Relaxed structures: F-43m ZnSe(110) on R-3m KDyS2(10-14)

3 cells of ZnSe(110) on 2 of KDyS2(10-14), with [1-10] along [1-210]; the film is strained by +1.9% and +0.7% in the plane and −0.9% along its normal. The learned potential PET-MAD placed the film on the substrate, for up to three pairs of terminations. DFT then relaxed up to 6 Å on each side of the interface, with the rest of the substrate held and the rest of the film rigid, and the same atoms of each slab alone.

The interface (14 Dy, 14 K, 28 S, 30 Se and 30 Zn atoms), relaxed in r2SCAN+rVV10:
116
Lattice="4.0184 0 0 0 17.2559 0 0 0 51.84" pbc="T T F"
K 0.005 5.969 6.682
S 2.012 8.453 6.677
K 0.005 14.597 6.682
S 2.012 17.081 6.677
S 2.011 3.482 7.028
S 2.011 12.11 7.028
Dy 0 1.564 7.061
Dy 0 10.192 7.061
S 0.001 1.685 9.706
S 0.001 10.313 9.706
Dy 2.009 3.602 9.777
K 2.011 7.853 9.779
Dy 2.009 12.23 9.777
K 2.011 16.48 9.779
S 0 5.452 9.957
S 0 14.08 9.957
S 2.009 3.582 12.554
S 2.009 12.21 12.554
K 0 1.142 12.735
Dy 0 5.456 12.735
K 0 9.77 12.735
Dy 0 14.084 12.735
S 2.009 7.329 12.916
S 2.009 15.957 12.916
S 0 5.454 15.488
S 0 14.082 15.488
K 2.009 3.013 15.669
Dy 2.009 7.327 15.669
K 2.009 11.641 15.669
Dy 2.009 15.955 15.669
S 0 0.573 15.85
S 0 9.201 15.85
S 2.009 7.325 18.422
S 2.009 15.953 18.422
Dy 0 0.571 18.603
K 0 4.885 18.603
Dy 0 9.199 18.603
K 0 13.513 18.603
S 2.009 2.444 18.784
S 2.009 11.072 18.784
S 0.002 9.192 21.324
S 0.002 0.578 21.388
Dy 2.012 11.021 21.493
Dy 2.011 2.469 21.577
K 2.012 6.849 21.577
K 2.014 15.342 21.573
S 0.003 12.959 21.747
S 0.002 4.348 21.756
S 2.014 10.877 24.135
S 2.013 2.545 24.377
Dy 0.005 12.655 24.442
K 0.003 17.139 24.396
Dy 0.004 4.414 24.471
S 2.014 6.369 24.648
K 0.005 8.773 25.027
S 2.015 14.401 25.15
Zn 2.016 6.457 27.044
Se 0.007 11.636 27.19
Zn 2.016 13.095 27.154
Se 0.007 5.159 27.339
Se 0.01 17.144 27.384
Zn 2.02 1.053 27.829
Se 2.018 8.409 28.837
Zn 0.009 9.925 28.989
Se 2.019 14.296 29.285
Zn 0.01 15.651 29.302
Se 2.019 2.761 29.455
Zn 0.01 4.118 29.474
Zn 2.02 7.165 31.046
Se 0.01 11.273 31.11
Zn 2.02 12.727 31.179
Zn 2.019 1.206 31.308
Se 0.011 5.731 31.256
Se 0.01 17.107 31.264
Se 2.019 2.732 33.171
Zn 0.01 4.155 33.172
Se 2.019 8.483 33.171
Zn 0.01 9.907 33.172
Se 2.019 14.236 33.171
Zn 0.01 15.659 33.172
Zn 2.019 1.279 35.149
Se 0.01 5.608 35.149
Zn 2.019 7.031 35.149
Se 0.01 11.36 35.149
Zn 2.019 12.783 35.149
Se 0.01 17.111 35.149
Se 2.019 2.732 37.126
Zn 0.01 4.155 37.126
Se 2.019 8.483 37.126
Zn 0.01 9.907 37.126
Se 2.019 14.236 37.126
Zn 0.01 15.659 37.126
Zn 2.019 1.279 39.104
Se 0.01 5.608 39.104
Zn 2.019 7.031 39.104
Se 0.01 11.36 39.104
Zn 2.019 12.783 39.104
Se 0.01 17.111 39.104
Se 2.02 2.714 41.094
Zn 0.013 4.146 41.055
Se 2.02 8.466 41.094
Zn 0.013 9.898 41.055
Se 2.02 14.218 41.094
Zn 0.013 15.65 41.055
Se 0.011 5.608 43.042
Se 0.011 11.36 43.042
Se 0.011 17.112 43.042
Zn 2.022 1.285 43.126
Zn 2.022 7.037 43.126
Zn 2.022 12.789 43.126
Zn 0.008 3.74 44.543
Zn 0.008 9.492 44.543
Zn 0.008 15.244 44.543
Se 2.018 2.615 45.163
Se 2.018 8.367 45.163
Se 2.018 14.119 45.163

The strained slab of F-43m ZnSe(110) alone (30 Se and 30 Zn atoms), relaxed in r2SCAN+rVV10:
60
Lattice="4.0184 0 0 0 17.2559 0 0 0 32" pbc="T T F"
Se 0.01 5.492 6.974
Se 0.009 11.243 6.975
Se 0.01 16.995 6.973
Zn 2.018 0.863 7.595
Zn 2.018 6.615 7.595
Zn 2.018 12.367 7.596
Zn 0.014 4.161 9.012
Zn 0.014 9.913 9.013
Zn 0.013 15.666 9.012
Se 2.021 2.732 9.097
Se 2.021 8.484 9.097
Se 2.021 14.237 9.098
Se 0.012 5.59 11.044
Se 0.012 11.342 11.044
Se 0.011 17.094 11.044
Zn 2.022 1.27 11.083
Zn 2.023 7.022 11.083
Zn 2.023 12.774 11.083
Se 2.02 2.734 13.034
Zn 0.011 4.157 13.034
Se 2.02 8.486 13.034
Zn 0.011 9.909 13.034
Se 2.02 14.238 13.034
Zn 0.011 15.661 13.034
Zn 2.02 1.282 15.012
Se 0.011 5.61 15.012
Zn 2.02 7.033 15.012
Se 0.011 11.362 15.012
Zn 2.02 12.785 15.012
Se 0.011 17.114 15.012
Se 2.02 2.734 16.989
Zn 0.011 4.157 16.989
Se 2.02 8.486 16.989
Zn 0.011 9.909 16.989
Se 2.02 14.238 16.989
Zn 0.011 15.661 16.989
Zn 2.02 1.282 18.967
Se 0.011 5.61 18.966
Zn 2.02 7.033 18.967
Se 0.011 11.362 18.966
Zn 2.02 12.785 18.967
Se 0.011 17.114 18.966
Zn 0.013 4.149 20.918
Zn 0.013 9.901 20.918
Zn 0.013 15.653 20.918
Se 2.021 2.717 20.957
Se 2.021 8.469 20.957
Se 2.021 14.22 20.957
Se 0.012 5.61 22.905
Se 0.012 11.362 22.905
Se 0.012 17.114 22.905
Zn 2.023 1.287 22.988
Zn 2.023 7.039 22.988
Zn 2.023 12.791 22.988
Zn 0.009 3.742 24.406
Zn 0.009 9.494 24.406
Zn 0.009 15.246 24.406
Se 2.019 2.617 25.026
Se 2.019 8.369 25.026
Se 2.019 14.121 25.026
